Relaxed crystal structures

Ti2Co3Ni3 (P63/mmc), relaxed in r2SCAN:
{"group": "P6_3/mmc", "cell": {"a": 5.04, "c": 8.353}, "sites": [["Ti", "2a", 0, 0, 0], ["Ti", "2c", "1/3", "2/3", 0.25], ["Co", "6g", 0.5, 0, 0], ["Ni", "6h", 0.8279, 0.6558, 0.25]]}
